Relaxed structures from a DFT study of Hf on Sc's site at the superlattice intrinsic stacking fault on (111) in Al3Sc (Pm-3m)

They can include metastable forms and reference structures, such as a clean host or a free molecule. Learned potentials proposed many of the starting structures, and made any amorphous part.

A guest at one site (Al90HfSc29), relaxed in r2SCAN:
120
Lattice="8.6692 -5.0052 0 0 10.0104 0 -2.8897 -1.6684 23.5511" pbc="T T T"
Sc 5.781 -3.332 1.212
Al 1.447 -0.83 1.211
Al 4.337 -0.83 1.21
Al 7.226 -0.829 1.211
Al 0.002 1.673 1.211
Sc 2.891 1.672 1.21
Al 5.782 1.673 1.211
Al 1.447 4.175 1.21
Al 4.337 4.175 1.211
Al 7.227 4.176 1.21
Sc 0.002 6.678 1.212
Al 2.892 6.677 1.211
Al 7.228 -4.167 3.574
Sc 2.892 -1.665 3.569
Al 5.781 -1.662 3.574
Al 1.446 0.838 3.57
Al 4.339 0.837 3.572
Al 7.226 0.839 3.572
Sc 0.001 3.342 3.569
Al 2.892 3.344 3.572
Sc 5.782 3.342 3.57
Al 1.448 5.842 3.574
Al 4.336 5.843 3.572
Al 0.002 8.348 3.574
Al 4.336 -2.498 5.934
Al 7.227 -2.497 5.932
Sc 0.003 0.005 5.947
Al 2.892 0.003 5.929
Sc 5.781 0.005 5.947
Al 1.445 2.508 5.929
Al 4.339 2.509 5.927
Al 7.227 2.508 5.934
Al 0.002 5.009 5.934
Sc 2.892 5.008 5.947
Al 5.782 5.009 5.934
Al 1.448 7.512 5.932
Sc 5.784 -3.33 8.297
Al 1.459 -0.834 8.287
Al 4.327 -0.834 8.29
Al 7.235 -0.832 8.289
Al 0.004 1.685 8.287
Sc 2.894 1.674 8.27
Al 5.783 1.685 8.288
Al 1.438 4.17 8.29
Al 4.348 4.171 8.288
Al 7.221 4.173 8.292
Sc 0.005 6.679 8.297
Al 2.894 6.686 8.289
Al 7.305 -4.209 10.632
Al 5.778 -1.575 10.632
Al 1.389 0.805 10.63
Al 4.396 0.805 10.629
Al 7.15 0.798 10.633
Al 2.892 3.409 10.629
Al 1.523 5.796 10.632
Al 4.263 5.798 10.633
Al 0.005 8.436 10.632
Sc 2.893 -1.666 10.657
Sc 0 3.343 10.657
Sc 5.785 3.343 10.657
Al 2.893 -3.415 12.981
Sc 5.782 -3.332 12.955
Al -1.372 -0.789 12.979
Al 1.377 -0.786 12.982
Al 4.408 -0.787 12.981
Al 0.005 1.591 12.982
Al 5.782 1.591 12.982
Hf 2.893 1.673 12.975
Al -1.513 4.218 12.981
Al 1.519 4.216 12.981
Al 4.266 4.216 12.982
Sc 0.002 6.678 12.955
Al 4.342 -4.162 15.319
Al 0 -1.67 15.322
Sc 2.89 -1.664 15.318
Al 5.782 -1.671 15.322
Al -1.45 0.84 15.322
Al 1.455 0.843 15.326
Al 4.329 0.842 15.328
Sc 0.001 3.34 15.318
Al 2.891 3.332 15.328
Sc 5.78 3.34 15.319
Al -1.436 5.846 15.319
Al 1.441 5.848 15.322
Al 5.783 -4.999 17.677
Al 1.447 -2.499 17.679
Al 4.338 -2.499 17.677
Sc 0.005 0.006 17.663
Al 2.893 0.01 17.677
Sc 5.781 0.006 17.664
Al -1.444 2.508 17.679
Al 1.452 2.505 17.677
Al 4.333 2.505 17.679
Al 0.002 5.011 17.677
Sc 2.893 5.008 17.664
Al -1.44 7.513 17.677
Al 2.893 -3.334 20.037
Sc 5.783 -3.331 20.04
Al -1.441 -0.829 20.038
Al 1.446 -0.827 20.037
Al 4.34 -0.828 20.039
Al 0.004 1.67 20.037
Sc 2.893 1.674 20.042
Al 5.783 1.67 20.038
Al -1.443 4.177 20.037
Al 1.45 4.177 20.039
Al 4.335 4.178 20.038
Sc 0.003 6.679 20.04
Al 4.337 -4.166 22.4
Al 0.003 -1.663 22.399
Sc 2.893 -1.663 22.399
Al 5.783 -1.663 22.399
Al -1.441 0.839 22.399
Al 1.448 0.839 22.401
Al 4.339 0.839 22.4
Sc 0.004 3.342 22.399
Al 2.893 3.343 22.4
Sc 5.783 3.342 22.399
Al -1.442 5.844 22.4
Al 1.449 5.844 22.399

A guest at one site (Al90HfSc29), relaxed in r2SCAN:
120
Lattice="8.6692 -5.0052 0 0 10.0104 0 -2.8897 -1.6684 23.5511" pbc="T T T"
Sc 5.781 -3.333 1.211
Al 1.448 -0.83 1.21
Al 4.337 -0.831 1.209
Al 7.227 -0.83 1.21
Al 0.002 1.674 1.21
Sc 2.891 1.673 1.211
Al 5.781 1.673 1.21
Al 1.446 4.176 1.209
Al 4.336 4.175 1.21
Al 7.226 4.175 1.209
Sc 0.002 6.678 1.211
Al 2.892 6.678 1.21
Al 7.228 -4.168 3.573
Sc 2.892 -1.664 3.57
Al 5.781 -1.663 3.573
Al 1.446 0.838 3.572
Al 4.338 0.838 3.573
Al 7.225 0.838 3.571
Sc 0.002 3.341 3.57
Al 2.892 3.343 3.573
Sc 5.781 3.341 3.568
Al 1.448 5.843 3.573
Al 4.336 5.843 3.571
Al 0.002 8.348 3.573
Al 4.336 -2.497 5.933
Al 7.228 -2.497 5.932
Sc 0.003 0.005 5.945
Al 2.892 0.003 5.933
Sc 5.782 0.004 5.945
Al 1.446 2.508 5.933
Al 4.339 2.508 5.93
Al 7.225 2.508 5.932
Al 0.003 5.009 5.933
Sc 2.892 5.01 5.945
Al 5.782 5.008 5.932
Al 1.449 7.513 5.932
Sc 5.785 -3.33 8.294
Al 1.457 -0.834 8.289
Al 4.329 -0.833 8.291
Al 7.237 -0.832 8.289
Al 0.004 1.683 8.289
Sc 2.895 1.674 8.293
Al 5.784 1.682 8.282
Al 1.44 4.171 8.291
Al 4.346 4.173 8.282
Al 7.22 4.172 8.285
Sc 0.005 6.68 8.294
Al 2.895 6.689 8.289
Al 7.296 -4.209 10.63
Al 5.782 -1.578 10.633
Al 1.375 0.797 10.634
Al 4.407 0.8 10.63
Al 7.157 0.801 10.632
Sc 5.782 3.342 10.634
Al 2.893 3.422 10.63
Al 1.522 5.801 10.633
Al 4.269 5.803 10.632
Al 0 8.428 10.63
Sc 2.893 -1.663 10.658
Sc 0.003 3.342 10.658
Al 2.895 -3.42 12.985
Sc 5.782 -3.328 12.962
Al -1.385 -0.796 12.984
Al 1.371 -0.787 12.985
Al 4.411 -0.784 12.984
Al 0.001 1.585 12.985
Al 5.783 1.606 12.985
Sc 2.888 1.67 12.962
Al -1.517 4.222 12.985
Al 1.524 4.217 12.984
Al 4.279 4.21 12.985
Sc 0.006 6.676 12.962
Al 4.344 -4.163 15.323
Al -0.001 -1.672 15.325
Sc 2.89 -1.665 15.318
Al 5.78 -1.673 15.325
Al -1.452 0.841 15.325
Al 1.454 0.843 15.322
Al 4.329 0.843 15.326
Sc 0 3.34 15.318
Al 2.892 3.333 15.326
Hf 5.78 3.34 15.338
Al -1.436 5.849 15.323
Al 1.438 5.847 15.325
Al 5.782 -4.999 17.677
Al 1.445 -2.501 17.676
Al 4.341 -2.498 17.675
Sc 0.003 0.005 17.666
Al 2.891 0.008 17.675
Sc 5.782 0.005 17.666
Al -1.446 2.507 17.676
Al 1.45 2.504 17.675
Al 4.336 2.507 17.679
Al 0.004 5.013 17.675
Sc 2.893 5.01 17.666
Al -1.441 7.512 17.677
Al 2.892 -3.334 20.036
Sc 5.783 -3.334 20.037
Al -1.443 -0.83 20.04
Al 1.447 -0.827 20.035
Al 4.339 -0.829 20.037
Al 0.004 1.672 20.035
Sc 2.896 1.675 20.037
Al 5.783 1.675 20.038
Al -1.444 4.176 20.036
Al 1.449 4.177 20.037
Al 4.339 4.176 20.038
Sc 0.001 6.68 20.037
Al 4.339 -4.166 22.4
Al 0.003 -1.664 22.399
Sc 2.893 -1.663 22.396
Al 5.783 -1.663 22.399
Al -1.442 0.839 22.399
Al 1.448 0.839 22.4
Al 4.338 0.84 22.399
Sc 0.003 3.342 22.396
Al 2.893 3.342 22.399
Sc 5.783 3.342 22.399
Al -1.441 5.845 22.4
Al 1.448 5.844 22.399

A guest at one site (Al90HfSc29), relaxed in r2SCAN:
120
Lattice="8.6692 -5.0052 0 0 10.0104 0 -2.8897 -1.6684 23.5511" pbc="T T T"
Sc 5.781 -3.333 1.209
Al 1.446 -0.829 1.209
Al 4.337 -0.829 1.208
Al 7.226 -0.829 1.209
Al 0.002 1.672 1.209
Sc 2.892 1.673 1.209
Al 5.781 1.672 1.209
Al 1.448 4.176 1.208
Al 4.336 4.176 1.209
Al 7.226 4.175 1.208
Sc 0.002 6.678 1.209
Al 2.892 6.677 1.209
Al 7.228 -4.168 3.573
Sc 2.891 -1.664 3.569
Al 5.781 -1.662 3.572
Al 1.446 0.838 3.57
Al 4.339 0.837 3.572
Al 7.226 0.838 3.57
Sc 0.002 3.341 3.569
Al 2.891 3.344 3.572
Sc 5.781 3.341 3.569
Al 1.449 5.843 3.572
Al 4.335 5.844 3.57
Al 0.002 8.348 3.573
Al 4.335 -2.497 5.934
Al 7.228 -2.497 5.932
Sc 0.002 0.004 5.946
Al 2.892 0.003 5.934
Sc 5.782 0.004 5.945
Al 1.446 2.508 5.934
Al 4.339 2.508 5.932
Al 7.225 2.508 5.934
Al 0.002 5.008 5.934
Sc 2.892 5.01 5.945
Al 5.782 5.008 5.934
Al 1.449 7.513 5.932
Sc 5.784 -3.331 8.294
Al 1.457 -0.833 8.288
Al 4.33 -0.834 8.291
Al 7.236 -0.833 8.288
Al 0.004 1.683 8.288
Sc 2.895 1.674 8.294
Al 5.784 1.682 8.288
Al 1.44 4.172 8.291
Al 4.346 4.173 8.288
Al 7.219 4.171 8.291
Sc 0.005 6.679 8.294
Al 2.894 6.688 8.288
Al 7.297 -4.208 10.632
Al 5.782 -1.582 10.633
Al 1.377 0.799 10.634
Al 4.407 0.797 10.633
Al 7.157 0.799 10.634
Al 2.891 3.423 10.633
Al 1.518 5.803 10.633
Al 4.268 5.804 10.634
Al 0.002 8.428 10.632
Sc 2.893 -1.664 10.656
Sc 0.003 3.342 10.656
Sc 5.782 3.341 10.656
Al 2.894 -3.415 12.984
Sc 5.785 -3.334 12.965
Al -1.372 -0.789 12.982
Al 1.376 -0.787 12.984
Al 4.409 -0.789 12.983
Al 0.004 1.591 12.984
Al 5.782 1.59 12.984
Sc 2.889 1.671 12.964
Al -1.513 4.219 12.984
Al 1.518 4.218 12.983
Al 4.265 4.217 12.984
Sc 0.003 6.682 12.965
Al 4.344 -4.159 15.326
Al 0.002 -1.677 15.328
Sc 2.89 -1.664 15.321
Al 5.778 -1.674 15.329
Al -1.454 0.845 15.328
Al 1.459 0.846 15.325
Al 4.329 0.846 15.329
Sc 0.001 3.34 15.321
Al 2.894 3.331 15.329
Sc 5.78 3.341 15.321
Al -1.432 5.847 15.326
Al 1.436 5.846 15.329
Al 5.782 -4.999 17.679
Al 1.447 -2.499 17.68
Al 4.339 -2.498 17.677
Hf 0.003 0.005 17.664
Al 2.894 0.006 17.678
Sc 5.783 0.005 17.666
Al -1.444 2.508 17.68
Al 1.45 2.508 17.678
Al 4.336 2.507 17.679
Al 0.003 5.011 17.677
Sc 2.893 5.01 17.666
Al -1.441 7.512 17.679
Al 2.895 -3.331 20.032
Sc 5.784 -3.331 20.039
Al -1.441 -0.829 20.034
Al 1.447 -0.829 20.032
Al 4.338 -0.832 20.034
Al 0.003 1.673 20.032
Sc 2.893 1.674 20.039
Al 5.781 1.675 20.032
Al -1.44 4.178 20.032
Al 1.446 4.177 20.034
Al 4.338 4.174 20.032
Sc 0.004 6.679 20.039
Al 4.338 -4.165 22.398
Al 0.003 -1.661 22.397
Sc 2.891 -1.662 22.393
Al 5.782 -1.663 22.396
Al -1.44 0.838 22.397
Al 1.447 0.839 22.398
Al 4.338 0.84 22.396
Sc 0.004 3.339 22.393
Al 2.894 3.342 22.396
Sc 5.785 3.343 22.393
Al -1.441 5.844 22.398
Al 1.448 5.844 22.396

A guest at one site (Al90HfSc29), relaxed in r2SCAN:
120
Lattice="8.6692 -5.0052 0 0 10.0104 0 -2.8897 -1.6684 23.5511" pbc="T T T"
Sc 5.781 -3.335 1.206
Al 1.447 -0.829 1.208
Al 4.338 -0.83 1.207
Al 7.225 -0.83 1.208
Al 0.003 1.672 1.208
Sc 2.893 1.673 1.206
Al 5.781 1.675 1.209
Al 1.447 4.176 1.207
Al 4.338 4.174 1.209
Al 7.225 4.174 1.208
Sc 0 6.679 1.206
Al 2.891 6.677 1.208
Al 7.227 -4.167 3.572
Sc 2.891 -1.664 3.567
Al 5.781 -1.662 3.571
Al 1.445 0.838 3.569
Al 4.338 0.838 3.571
Al 7.226 0.839 3.57
Sc 0.001 3.341 3.567
Al 2.892 3.342 3.571
Sc 5.782 3.341 3.567
Al 1.448 5.843 3.571
Al 4.337 5.844 3.57
Al 0.002 8.348 3.572
Al 4.336 -2.497 5.932
Al 7.228 -2.497 5.931
Sc 0.002 0.005 5.944
Al 2.892 0.003 5.932
Sc 5.782 0.005 5.944
Al 1.445 2.508 5.932
Al 4.338 2.508 5.931
Al 7.226 2.508 5.932
Al 0.002 5.008 5.932
Sc 2.892 5.01 5.944
Al 5.782 5.009 5.932
Al 1.449 7.513 5.931
Sc 5.784 -3.331 8.293
Al 1.456 -0.833 8.287
Al 4.33 -0.833 8.29
Al 7.235 -0.833 8.287
Al 0.004 1.682 8.287
Sc 2.894 1.674 8.291
Al 5.783 1.682 8.287
Al 1.441 4.172 8.29
Al 4.346 4.172 8.287
Al 7.22 4.172 8.29
Sc 0.005 6.679 8.293
Al 2.894 6.687 8.287
Al 7.298 -4.208 10.632
Al 5.781 -1.582 10.631
Al 1.378 0.799 10.632
Al 4.407 0.797 10.63
Al 7.156 0.798 10.633
Al 2.891 3.423 10.63
Al 1.518 5.802 10.631
Al 4.267 5.803 10.633
Al 0.002 8.429 10.632
Sc 2.892 -1.664 10.654
Sc 0.002 3.342 10.654
Sc 5.782 3.342 10.654
Al 2.893 -3.414 12.983
Sc 5.782 -3.332 12.961
Al -1.372 -0.789 12.981
Al 1.377 -0.788 12.983
Al 4.407 -0.789 12.981
Al 0.004 1.591 12.983
Al 5.783 1.592 12.983
Sc 2.892 1.673 12.96
Al -1.512 4.217 12.983
Al 1.517 4.216 12.981
Al 4.267 4.217 12.983
Sc 0.002 6.678 12.961
Al 4.344 -4.161 15.324
Al 0 -1.672 15.326
Sc 2.89 -1.661 15.325
Al 5.782 -1.672 15.326
Al -1.451 0.841 15.326
Al 1.457 0.844 15.324
Al 4.326 0.844 15.326
Sc 0.004 3.339 15.325
Al 2.891 3.33 15.326
Sc 5.777 3.339 15.325
Al -1.435 5.847 15.324
Al 1.44 5.848 15.326
Al 5.785 -5.001 17.683
Al 1.45 -2.499 17.684
Al 4.336 -2.499 17.682
Sc 0.003 0.005 17.668
Al 2.893 0.006 17.682
Sc 5.783 0.006 17.668
Al -1.442 2.51 17.684
Al 1.449 2.507 17.682
Al 4.337 2.507 17.684
Al 0.001 5.009 17.682
Sc 2.893 5.01 17.668
Al -1.442 7.515 17.683
Al 2.893 -3.333 20.038
Sc 5.783 -3.331 20.041
Al -1.441 -0.829 20.039
Al 1.446 -0.828 20.038
Al 4.339 -0.829 20.039
Al 0.003 1.671 20.038
Hf 2.894 1.674 20.041
Al 5.784 1.672 20.038
Al -1.443 4.177 20.038
Al 1.449 4.177 20.039
Al 4.337 4.178 20.038
Sc 0.004 6.679 20.041
Al 4.334 -4.165 22.396
Al 0.001 -1.66 22.395
Sc 2.893 -1.663 22.397
Al 5.785 -1.66 22.395
Al -1.44 0.836 22.395
Al 1.447 0.839 22.397
Al 4.339 0.838 22.396
Sc 0.004 3.342 22.397
Al 2.893 3.344 22.396
Sc 5.783 3.342 22.397
Al -1.443 5.841 22.396
Al 1.452 5.845 22.395

A guest at one site (Al90HfSc29), relaxed in r2SCAN:
120
Lattice="8.6692 -5.0052 0 0 10.0104 0 -2.8897 -1.6684 23.5511" pbc="T T T"
Sc 5.781 -3.333 1.21
Al 1.448 -0.83 1.207
Al 4.336 -0.833 1.205
Al 7.229 -0.829 1.207
Al 0.002 1.674 1.207
Sc 2.891 1.673 1.21
Al 5.779 1.675 1.207
Al 1.444 4.176 1.205
Al 4.337 4.173 1.207
Al 7.225 4.175 1.205
Sc 0.001 6.678 1.21
Al 2.894 6.68 1.207
Al 7.229 -4.169 3.572
Sc 2.889 -1.663 3.564
Al 5.78 -1.663 3.571
Al 1.445 0.837 3.57
Al 4.338 0.838 3.571
Al 7.226 0.838 3.569
Sc 0.002 3.338 3.564
Al 2.892 3.343 3.571
Sc 5.783 3.342 3.564
Al 1.447 5.842 3.571
Al 4.336 5.844 3.569
Al 0.001 8.35 3.572
Al 4.335 -2.497 5.932
Al 7.229 -2.497 5.93
Sc 0.002 0.005 5.943
Al 2.892 0.002 5.932
Sc 5.781 0.004 5.943
Al 1.445 2.509 5.932
Al 4.338 2.508 5.93
Al 7.225 2.509 5.932
Al 0.002 5.007 5.932
Sc 2.892 5.01 5.943
Al 5.782 5.007 5.932
Al 1.449 7.514 5.93
Sc 5.784 -3.331 8.292
Al 1.457 -0.833 8.286
Al 4.33 -0.834 8.289
Al 7.236 -0.833 8.286
Al 0.004 1.683 8.286
Sc 2.895 1.674 8.292
Al 5.783 1.682 8.286
Al 1.44 4.172 8.289
Al 4.345 4.172 8.286
Al 7.219 4.171 8.289
Sc 0.005 6.679 8.292
Al 2.894 6.688 8.286
Al 7.298 -4.208 10.63
Al 5.781 -1.581 10.63
Al 1.377 0.798 10.631
Al 4.408 0.797 10.63
Al 7.157 0.798 10.632
Al 2.892 3.424 10.63
Al 1.518 5.802 10.63
Al 4.267 5.804 10.632
Al 0.002 8.429 10.63
Sc 2.892 -1.663 10.653
Sc 0.003 3.341 10.653
Sc 5.782 3.342 10.653
Al 2.893 -3.414 12.982
Sc 5.782 -3.332 12.959
Al -1.372 -0.789 12.98
Al 1.377 -0.788 12.982
Al 4.408 -0.789 12.98
Al 0.003 1.591 12.982
Al 5.783 1.591 12.982
Sc 2.892 1.673 12.958
Al -1.513 4.217 12.982
Al 1.517 4.217 12.98
Al 4.266 4.218 12.982
Sc 0.002 6.678 12.959
Al 4.344 -4.163 15.323
Al 0.001 -1.672 15.325
Sc 2.891 -1.665 15.322
Al 5.781 -1.672 15.326
Al -1.45 0.842 15.325
Al 1.455 0.843 15.323
Al 4.329 0.842 15.325
Sc 0.001 3.341 15.322
Al 2.891 3.333 15.325
Sc 5.78 3.34 15.32
Al -1.436 5.848 15.323
Al 1.439 5.847 15.326
Al 5.783 -5.001 17.679
Al 1.447 -2.499 17.682
Al 4.34 -2.498 17.68
Sc 0.001 0.004 17.671
Al 2.892 0.007 17.68
Sc 5.783 0.008 17.671
Al -1.444 2.507 17.682
Al 1.449 2.506 17.68
Al 4.338 2.508 17.681
Al 0.004 5.012 17.68
Sc 2.895 5.009 17.671
Al -1.442 7.513 17.679
Al 2.891 -3.336 20.042
Sc 5.784 -3.332 20.043
Al -1.44 -0.828 20.044
Al 1.446 -0.824 20.042
Al 4.342 -0.829 20.044
Al 0.006 1.669 20.042
Sc 2.894 1.674 20.043
Al 5.783 1.671 20.042
Al -1.446 4.177 20.042
Al 1.45 4.18 20.044
Al 4.336 4.178 20.042
Sc 0.003 6.68 20.043
Al 4.337 -4.165 22.401
Al 0.004 -1.663 22.4
Sc 2.894 -1.663 22.399
Al 5.783 -1.663 22.399
Al -1.44 0.84 22.4
Al 1.448 0.839 22.4
Al 4.338 0.838 22.4
Sc 0.004 3.342 22.399
Al 2.892 3.342 22.4
Hf 5.783 3.342 22.4
Al -1.442 5.844 22.401
Al 1.449 5.844 22.399
